Relaxed crystal structures

Ba3LaRu2O9 (P63/mmc), relaxed in r2SCAN:
{"group": "P6_3/mmc", "cell": {"a": 5.96, "c": 15.138}, "sites": [["Ba", "2b", 0, 0, 0.25], ["Ba", "4f", "1/3", "2/3", 0.1121], ["La", "2a", 0, 0, 0], ["Ru", "4f", "1/3", "2/3", 0.6652], ["O", "6h", 0.5103, 0.0206, 0.25], ["O", "12k", 0.1775, 0.355, 0.5965]]}

La2MgSiO6 (R-3), relaxed in r2SCAN:
{"group": "R-3", "cell": {"a": 5.398, "c": 13.14}, "sites": [["La", "6c", 0, 0, 0.2502], ["Mg", "3a", 0, 0, 0], ["Si", "3b", 0, 0, 0.5], ["O", "18f", 0.1409, 0.3551, 0.0881]]}

La2MgSiO6 (R-3), relaxed in r2SCANh:
{"group": "R-3", "cell": {"a": 5.387, "c": 13.112}, "sites": [["La", "6c", 0, 0, 0.2502], ["Mg", "3a", 0, 0, 0], ["Si", "3b", 0, 0, 0.5], ["O", "18f", 0.1412, 0.3554, 0.0882]]}

La6Mg5Ti5O24 (P-1), relaxed in r2SCAN:
{"group": "P-1", "cell": {"a": 7.825, "b": 7.749, "c": 7.846, "alpha": 90.31, "beta": 90.13, "gamma": 89.52}, "sites": [["Ti", "1a", 0, 0, 0], ["Ti", "1b", 0, 0, 0.5], ["Ti", "1c", 0, 0.5, 0], ["Ti", "1d", 0.5, 0, 0], ["Ti", "1h", 0.5, 0.5, 0.5], ["Mg", "1e", 0.5, 0.5, 0], ["Mg", "1f", 0.5, 0, 0.5], ["Mg", "1g", 0, 0.5, 0.5], ["Mg", "2i", 0.3198, 0.2922, 0.2473], ["La", "2i", 0.7331, 0.7349, 0.2551], ["La", "2i", 0.7587, 0.2314, 0.2572], ["La", "2i", 0.2374, 0.7381, 0.253], ["O", "2i", 0.2481, 0.0212, 0.9485], ["O", "2i", 0.2423, 0.4548, 0.0577], ["O", "2i", 0.2427, 0.0251, 0.5529], ["O", "2i", 0.2606, 0.4532, 0.4477], ["O", "2i", 0.9561, 0.2486, 0.0019], ["O", "2i", 0.5261, 0.242, 0.9428], ["O", "2i", 0.9559, 0.2442, 0.5011], ["O", "2i", 0.5329, 0.2565, 0.5486], ["O", "2i", 0.0405, 0.9995, 0.2455], ["O", "2i", 0.4598, 0.0711, 0.2376], ["O", "2i", 0.9451, 0.5142, 0.2406], ["O", "2i", 0.5469, 0.4563, 0.2557]]}

La2MgGeO6 (R3), relaxed in r2SCAN+U:
{"group": "R3", "cell": {"a": 14.622, "c": 13.361}, "sites": [["Ge", "3a", 0, 0, 0], ["Ge", "9b", 0.0455, 0.237, 0.1669], ["Ge", "9b", 0.0951, 0.4762, 0.3347], ["Mg", "3a", 0, 0, 0.502], ["Mg", "9b", 0.9496, 0.7614, 0.8345], ["Mg", "9b", 0.9042, 0.5216, 0.6666], ["La", "3a", 0, 0, 0.2622], ["La", "3a", 0, 0, 0.7484], ["La", "9b", 0.0519, 0.2332, 0.4187], ["La", "9b", 0.0952, 0.4792, 0.5828], ["La", "9b", 0.9554, 0.7575, 0.0826], ["La", "9b", 0.9092, 0.5317, 0.914], ["O", "9b", -0.0051, 0.1072, 0.0822], ["O", "9b", 0.0961, 0.3642, 0.2519], ["O", "9b", 0.0935, 0.5801, 0.4168], ["O", "9b", 0.1976, 0.8508, 0.5905], ["O", "9b", 0.19, 0.0561, 0.7482], ["O", "9b", 0.2837, 0.3143, 0.9214], ["O", "9b", 0.2797, 0.5387, 0.0816], ["O", "9b", 0.3843, 0.8011, 0.2552], ["O", "9b", 0.3767, 0.0147, 0.4179], ["O", "9b", 0.4748, 0.2615, 0.5791], ["O", "9b", 0.4821, 0.506, 0.7515], ["O", "9b", 0.5724, 0.7428, 0.9064], ["O", "9b", 0.5702, 0.9643, 0.0889], ["O", "9b", 0.6662, 0.2278, 0.2543]]}

La2MgGeO6 (Fdd2), relaxed in r2SCAN:
{"group": "Fdd2", "cell": {"a": 10.975, "b": 15.495, "c": 11.087}, "sites": [["La", "8a", 0, 0, 0], ["La", "8a", 0, 0, 0.4833], ["La", "16b", 0.01, 0.2495, 0.4862], ["Mg", "16b", 0.0004, 0.3723, 0.7401], ["Ge", "16b", 0.0005, 0.1232, 0.7379], ["O", "8a", 0, 0, 0.2754], ["O", "8a", 0, 0, 0.778], ["O", "16b", 0.0067, 0.2416, 0.7045], ["O", "16b", 0.1172, 0.3607, 0.3555], ["O", "16b", 0.119, 0.1017, 0.6241], ["O", "16b", 0.1245, 0.3934, 0.115], ["O", "16b", 0.1241, 0.3971, 0.6142]]}

La2MgGeO6 (Cc), relaxed in r2SCAN:
{"group": "Cc", "cell": {"a": 11.057, "b": 11.006, "c": 9.525, "beta": 125.34}, "sites": [["La", "4a", 0, 0.105, 0], ["La", "4a", 0.0028, 0.3759, 0.5019], ["La", "4a", 0.2357, 0.1342, 0.4976], ["La", "4a", 0.2546, 0.3658, 0.9991], ["Mg", "4a", 0.1246, 0.1256, 0.7552], ["Mg", "4a", 0.3696, 0.375, 0.7442], ["Ge", "4a", 0.1222, 0.375, 0.2455], ["Ge", "4a", 0.3759, 0.1254, 0.2529], ["O", "4a", 0.008, 0.2698, 0.2752], ["O", "4a", 0.0285, 0.0115, 0.2901], ["O", "4a", 0.028, 0.4857, 0.7843], ["O", "4a", 0.2162, 0.2367, 0.2145], ["O", "4a", 0.2168, 0.2601, 0.7088], ["O", "4a", 0.227, 0.4819, 0.2048], ["O", "4a", 0.2544, 0.0032, 0.7221], ["O", "4a", 0.2718, 0.3769, 0.4822], ["O", "4a", 0.2898, 0.1342, 0.0163], ["O", "4a", 0.4601, 0.1185, 0.4994], ["O", "4a", 0.4643, 0.3786, 0.9997], ["O", "4a", 0.4987, 0.2548, 0.2945]]}

La3Mg6Sb7O28 (P-1), relaxed in r2SCAN:
{"group": "P-1", "cell": {"a": 7.261, "b": 7.24, "c": 14.443, "alpha": 60.63, "beta": 61.01, "gamma": 60.56}, "sites": [["Mg", "1a", 0, 0, 0], ["Sb", "1b", 0, 0, 0.5], ["Sb", "1c", 0, 0.5, 0], ["Sb", "1d", 0.5, 0, 0], ["Sb", "1f", 0.5, 0, 0.5], ["Sb", "1g", 0, 0.5, 0.5], ["Sb", "2i", -0.0064, -0.0021, 0.2486], ["La", "1e", 0.5, 0.5, 0], ["La", "2i", -0.0187, 0.5092, 0.2484], ["Mg", "2i", 0.5512, 0.0145, 0.2349], ["Mg", "2i", 0.4452, 0.5439, 0.2625], ["Mg", "1h", 0.5, 0.5, 0.5], ["O", "2i", 0.9294, 0.3176, 0.1629], ["O", "2i", 0.9185, 0.3296, 0.66], ["O", "2i", 0.3128, 0.9, 0.1634], ["O", "2i", 0.3274, 0.9413, 0.6594], ["O", "2i", 0.3244, 0.3283, 0.4624], ["O", "2i", 0.3205, 0.324, 0.9595], ["O", "2i", 0.3204, 0.9194, 0.4674], ["O", "2i", 0.3515, 0.9258, 0.9481], ["O", "2i", 0.9208, 0.3269, 0.4623], ["O", "2i", 0.9196, 0.3375, 0.9597], ["O", "2i", 0.9034, 0.9231, 0.1701], ["O", "2i", 0.9338, 0.9261, 0.6612], ["O", "2i", 0.3878, 0.3661, 0.2038], ["O", "2i", 0.4126, 0.3652, 0.6772]]}

La2MgGeO6 (P-1), relaxed in r2SCAN:
{"group": "P-1", "cell": {"a": 7.799, "b": 7.806, "c": 7.778, "alpha": 90.19, "beta": 90.1, "gamma": 90.26}, "sites": [["Ge", "1a", 0, 0, 0], ["Ge", "1d", 0.5, 0, 0], ["Ge", "1b", 0, 0, 0.5], ["Ge", "1g", 0, 0.5, 0.5], ["Mg", "1c", 0, 0.5, 0], ["Mg", "1e", 0.5, 0.5, 0], ["Mg", "1f", 0.5, 0, 0.5], ["Mg", "1h", 0.5, 0.5, 0.5], ["La", "2i", 0.246, 0.2523, 0.2418], ["La", "2i", 0.7289, 0.7356, 0.2563], ["La", "2i", 0.7382, 0.2475, 0.2506], ["La", "2i", 0.2496, 0.7328, 0.2515], ["O", "2i", 0.2468, 0.0253, 0.966], ["O", "2i", 0.2473, 0.4821, 0.0458], ["O", "2i", 0.2324, 0.0218, 0.5319], ["O", "2i", 0.2339, 0.4817, 0.4572], ["O", "2i", 0.9793, 0.2325, 0.0289], ["O", "2i", 0.5202, 0.2341, 0.9601], ["O", "2i", 0.9769, 0.2466, 0.4711], ["O", "2i", 0.5189, 0.248, 0.5434], ["O", "2i", 0.0397, 0.9739, 0.2496], ["O", "2i", 0.4781, 0.0449, 0.2352], ["O", "2i", 0.9578, 0.5246, 0.2649], ["O", "2i", 0.5442, 0.4675, 0.2499]]}

La2MgGeO6 (P21/c), relaxed in r2SCAN:
{"group": "P2_1/n", "cell": {"a": 5.519, "b": 5.485, "c": 7.762, "beta": 89.79}, "sites": [["La", "4e", 0.9952, 0.0149, 0.2497], ["Mg", "2b", 0.5, 0, 0], ["Ge", "2c", 0, 0.5, 0], ["O", "4e", 0.0677, 0.4934, 0.2402], ["O", "4e", 0.7432, 0.2759, 0.036], ["O", "4e", 0.722, 0.2597, 0.4636]]}

La3Mg4Sb5O21 (P1), relaxed in r2SCAN+U:
{"group": "P1", "cell": {"a": 10.344, "b": 12.8, "c": 7.282, "alpha": 72.84, "beta": 88.77, "gamma": 65.86}, "sites": [["Mg", "1a", 0, 0, 0.5], ["Mg", "1a", 0.3351, 0.3319, 0.834], ["Mg", "1a", 0.4802, 0.4791, 0.9836], ["Mg", "1a", 0.0427, 0.4791, 0.5377], ["Mg", "1a", 0.4692, 0.0394, 1.0045], ["Mg", "1a", 0.5086, 0.0219, 0.5162], ["Mg", "1a", 0.8136, 0.3776, 0.8137], ["Mg", "1a", 0.1915, 0.6208, 0.1902], ["La", "1a", 0.1668, 0.171, 0.6756], ["La", "1a", 0.8354, 0.8319, 0.3259], ["La", "1a", 0.3336, 0.8325, 0.8401], ["La", "1a", 0.6647, 0.1709, 0.1541], ["La", "1a", 0.1707, 0.6605, 0.6695], ["La", "1a", 0.8332, 0.3341, 0.3348], ["Sb", "1a", 0.6678, 0.6653, 0.166], ["Sb", "1a", 0.0006, 0.0002, 0], ["Sb", "1a", 0.3334, 0.3325, 0.3331], ["Sb", "1a", 0.6671, 0.6651, 0.666], ["Sb", "1a", 0.3322, 0.8335, 0.3383], ["Sb", "1a", 0.6674, 0.1628, 0.6674], ["Sb", "1a", 0.0028, 0.4995, -0.0059], ["Sb", "1a", 0.169, 0.1637, 0.1716], ["Sb", "1a", 0.4986, 0.499, 0.5063], ["Sb", "1a", 0.8353, 0.8328, 0.8242], ["O", "1a", 0.0604, 0.1404, 0.3865], ["O", "1a", 0.3995, 0.4692, 0.728], ["O", "1a", 0.7292, 0.7955, 0.0462], ["O", "1a", 0.9458, 0.8553, 0.6118], ["O", "1a", 0.2779, 0.1937, 0.96], ["O", "1a", 0.6125, 0.5325, 0.2922], ["O", "1a", 0.2004, 0.8592, 0.5282], ["O", "1a", 0.531, 0.1847, 0.8548], ["O", "1a", 0.8557, 0.5333, 0.1745], ["O", "1a", 0.7995, 0.1427, 0.4735], ["O", "1a", 0.1319, 0.4704, 0.8025], ["O", "1a", 0.4763, 0.7931, 0.1564], ["O", "1a", 0.3251, -0.0038, 0.2437], ["O", "1a", 0.6521, 0.334, 0.5837], ["O", "1a", 0.9899, 0.6654, 0.9224], ["O", "1a", 0.6804, -0.0046, 0.7211], ["O", "1a", 0.0116, 0.335, 0.0833], ["O", "1a", 0.3459, 0.6649, 0.4133], ["O", "1a", 0.1914, 0.8664, 0.1245], ["O", "1a", 0.5199, 0.1957, 0.4589], ["O", "1a", 0.852, 0.5329, 0.7895], ["O", "1a", 0.8111, 0.1307, 0.8743], ["O", "1a", 0.146, 0.4675, 0.2035], ["O", "1a", 0.4774, 0.7923, 0.5549], ["O", "1a", 0.0559, 0.1328, 0.9941], ["O", "1a", 0.3874, 0.4673, 0.3284], ["O", "1a", 0.7296, 0.7921, 0.6508], ["O", "1a", 0.9338, 0.8725, 0.0035], ["O", "1a", 0.2839, 0.1949, 0.3493], ["O", "1a", 0.6171, 0.5314, 0.6774], ["O", "1a", 0.9191, -0.0015, 0.2411], ["O", "1a", 0.2487, 0.3386, 0.5712], ["O", "1a", 0.5916, 0.6699, 0.9164], ["O", "1a", 0.0834, -0.0013, 0.7604], ["O", "1a", 0.4147, 0.338, 0.0909], ["O", "1a", 0.7383, 0.6707, 0.4109], ["O", "1a", 0.3966, 0.0039, 0.7578], ["O", "1a", 0.6974, 0.3556, 0.047], ["O", "1a", 0.0565, 0.643, 0.4029], ["O", "1a", 0.6018, 0.0039, 0.2585], ["O", "1a", 0.9487, 0.3556, 0.599], ["O", "1a", 0.3023, 0.6428, 0.9529]]}

La3Mg4Sb5O21 (C2), relaxed in r2SCAN+U:
{"group": "I2", "cell": {"a": 22.305, "b": 7.259, "c": 10.303, "beta": 89.66}, "sites": [["La", "2a", 0, 0.75, 0], ["La", "2b", 0, 0.2616, 0.5], ["La", "4c", 0.1643, 0.2536, 0.4947], ["La", "4c", 0.1643, 0.7535, 0.0066], ["Mg", "4c", 0.0824, 0.5054, 0.2501], ["Mg", "4c", 0.2305, 0.481, 0.2369], ["Mg", "4c", 0.0639, 0.5325, 0.7357], ["Mg", "4c", 0.0758, 0.0403, 0.7749], ["Sb", "2a", 0, 0.269, 0], ["Sb", "2b", 0, 0.7451, 0.5], ["Sb", "4c", 0.0816, 0.0053, 0.2505], ["Sb", "4c", 0.1667, 0.2583, 0.0029], ["Sb", "4c", 0.1676, 0.7457, 0.4945], ["Sb", "4c", 0.251, 0.5009, 0.7514], ["O", "4c", 0.013, 0.0658, 0.1302], ["O", "4c", 0.0137, 0.9495, 0.3743], ["O", "4c", 0.0135, 0.556, 0.3721], ["O", "4c", 0.0094, 0.459, 0.1289], ["O", "4c", 0.0855, 0.727, 0.5672], ["O", "4c", 0.0845, 0.2335, 0.934], ["O", "4c", 0.0821, 0.7658, 0.1693], ["O", "4c", 0.0828, 0.246, 0.3303], ["O", "4c", 0.0822, 0.2633, 0.6499], ["O", "4c", 0.0823, 0.7714, 0.8524], ["O", "4c", 0.1451, 0.9491, 0.38], ["O", "4c", 0.1495, 0.0574, 0.1264], ["O", "4c", 0.15, 0.4566, 0.1212], ["O", "4c", 0.158, 0.5484, 0.3698], ["O", "4c", 0.1899, 0.5527, 0.6211], ["O", "4c", 0.1843, 0.4523, 0.8714], ["O", "4c", 0.1843, 0.0573, 0.8749], ["O", "4c", 0.1845, 0.9489, 0.6242], ["O", "4c", 0.2491, 0.2778, 0.0729], ["O", "4c", 0.2504, 0.2517, 0.6723], ["O", "4c", 0.2498, 0.7421, 0.1458]]}

La3Mg4Sb5O21 (C2), relaxed in r2SCAN:
{"group": "I2", "cell": {"a": 22.31, "b": 7.258, "c": 10.303, "beta": 89.64}, "sites": [["La", "2a", 0, 0.75, 0], ["La", "2b", 0, 0.2618, 0.5], ["La", "4c", 0.1642, 0.2536, 0.4947], ["La", "4c", 0.1643, 0.7533, 0.0067], ["Mg", "4c", 0.0823, 0.5054, 0.2501], ["Mg", "4c", 0.2302, 0.4803, 0.2365], ["Mg", "4c", 0.0636, 0.533, 0.7354], ["Mg", "4c", 0.0754, 0.0408, 0.7752], ["Sb", "2a", 0, 0.2692, 0], ["Sb", "2b", 0, 0.7451, 0.5], ["Sb", "4c", 0.0815, 0.0054, 0.2505], ["Sb", "4c", 0.1667, 0.2582, 0.0031], ["Sb", "4c", 0.1675, 0.7455, 0.4944], ["Sb", "4c", 0.251, 0.5007, 0.7514], ["O", "4c", 0.0129, 0.0655, 0.1303], ["O", "4c", 0.0134, 0.9499, 0.3742], ["O", "4c", 0.0137, 0.5558, 0.372], ["O", "4c", 0.0094, 0.4594, 0.1292], ["O", "4c", 0.0854, 0.7257, 0.5675], ["O", "4c", 0.0845, 0.2328, 0.9339], ["O", "4c", 0.0821, 0.7653, 0.1693], ["O", "4c", 0.0828, 0.2465, 0.3303], ["O", "4c", 0.0821, 0.2636, 0.6502], ["O", "4c", 0.0822, 0.7717, 0.8522], ["O", "4c", 0.1448, 0.9496, 0.3805], ["O", "4c", 0.1496, 0.0569, 0.1266], ["O", "4c", 0.1499, 0.4566, 0.1215], ["O", "4c", 0.1581, 0.5481, 0.3693], ["O", "4c", 0.1899, 0.5522, 0.6209], ["O", "4c", 0.1841, 0.4525, 0.8714], ["O", "4c", 0.1843, 0.0569, 0.8752], ["O", "4c", 0.1843, 0.9489, 0.6243], ["O", "4c", 0.2491, 0.2791, 0.0734], ["O", "4c", 0.2504, 0.2515, 0.672], ["O", "4c", 0.2498, 0.7417, 0.1459]]}

La3Mg4Sb5O21 (P1), relaxed in r2SCAN:
{"group": "P1", "cell": {"a": 10.345, "b": 12.805, "c": 7.283, "alpha": 72.82, "beta": 88.74, "gamma": 65.86}, "sites": [["Mg", "1a", 0, 0, 0.5], ["Mg", "1a", 0.335, 0.3318, 0.8338], ["Mg", "1a", 0.4795, 0.4786, 0.9831], ["Mg", "1a", 0.0432, 0.4788, 0.538], ["Mg", "1a", 0.4683, 0.04, 0.005], ["Mg", "1a", 0.5079, 0.0234, 0.5159], ["Mg", "1a", 0.8122, 0.3782, 0.8122], ["Mg", "1a", 0.1911, 0.6201, 0.1897], ["La", "1a", 0.1665, 0.171, 0.6758], ["La", "1a", 0.8353, 0.832, 0.3259], ["La", "1a", 0.3335, 0.8326, 0.8399], ["La", "1a", 0.6646, 0.1708, 0.1541], ["La", "1a", 0.1706, 0.6604, 0.6692], ["La", "1a", 0.8331, 0.334, 0.3344], ["Sb", "1a", 0.6677, 0.6652, 0.1659], ["Sb", "1a", 0.0007, 0.0001, 0.0002], ["Sb", "1a", 0.3333, 0.3325, 0.3329], ["Sb", "1a", 0.6671, 0.665, 0.666], ["Sb", "1a", 0.3321, 0.8335, 0.3383], ["Sb", "1a", 0.6675, 0.1626, 0.6675], ["Sb", "1a", 0.0028, 0.4994, -0.0062], ["Sb", "1a", 0.1691, 0.1635, 0.1718], ["Sb", "1a", 0.4984, 0.4989, 0.5062], ["Sb", "1a", 0.8354, 0.8328, 0.8239], ["O", "1a", 0.0604, 0.1401, 0.387], ["O", "1a", 0.3992, 0.4688, 0.7282], ["O", "1a", 0.7293, 0.7956, 0.0464], ["O", "1a", 0.9461, 0.8555, 0.6115], ["O", "1a", 0.2778, 0.1941, 0.9596], ["O", "1a", 0.6128, 0.5321, 0.2923], ["O", "1a", 0.2001, 0.8596, 0.5282], ["O", "1a", 0.5307, 0.1846, 0.8551], ["O", "1a", 0.8556, 0.5331, 0.1746], ["O", "1a", 0.7998, 0.1427, 0.4734], ["O", "1a", 0.1322, 0.4702, 0.8021], ["O", "1a", 0.476, 0.7929, 0.1559], ["O", "1a", 0.3257, -0.0038, 0.2426], ["O", "1a", 0.6524, 0.3339, 0.5841], ["O", "1a", 0.9902, 0.6653, 0.9222], ["O", "1a", 0.6799, -0.0046, 0.7199], ["O", "1a", 0.0118, 0.3348, 0.0848], ["O", "1a", 0.3457, 0.6649, 0.414], ["O", "1a", 0.1916, 0.8663, 0.1242], ["O", "1a", 0.52, 0.1958, 0.4586], ["O", "1a", 0.8519, 0.5321, 0.7897], ["O", "1a", 0.8108, 0.1306, 0.875], ["O", "1a", 0.146, 0.4677, 0.2033], ["O", "1a", 0.4773, 0.7923, 0.5552], ["O", "1a", 0.0559, 0.133, 0.9938], ["O", "1a", 0.3871, 0.4675, 0.3277], ["O", "1a", 0.7307, 0.7914, 0.6504], ["O", "1a", 0.9336, 0.8725, 0.0039], ["O", "1a", 0.2846, 0.1942, 0.3501], ["O", "1a", 0.617, 0.5312, 0.6776], ["O", "1a", 0.9191, -0.0016, 0.2417], ["O", "1a", 0.2486, 0.3385, 0.5715], ["O", "1a", 0.5911, 0.6702, 0.9161], ["O", "1a", 0.0833, -0.0013, 0.76], ["O", "1a", 0.4147, 0.3377, 0.0903], ["O", "1a", 0.7384, 0.6708, 0.4107], ["O", "1a", 0.3964, 0.0042, 0.758], ["O", "1a", 0.697, 0.3558, 0.0462], ["O", "1a", 0.0566, 0.6427, 0.4029], ["O", "1a", 0.6014, 0.0042, 0.2587], ["O", "1a", 0.9485, 0.3558, 0.5986], ["O", "1a", 0.3021, 0.6425, 0.9527]]}
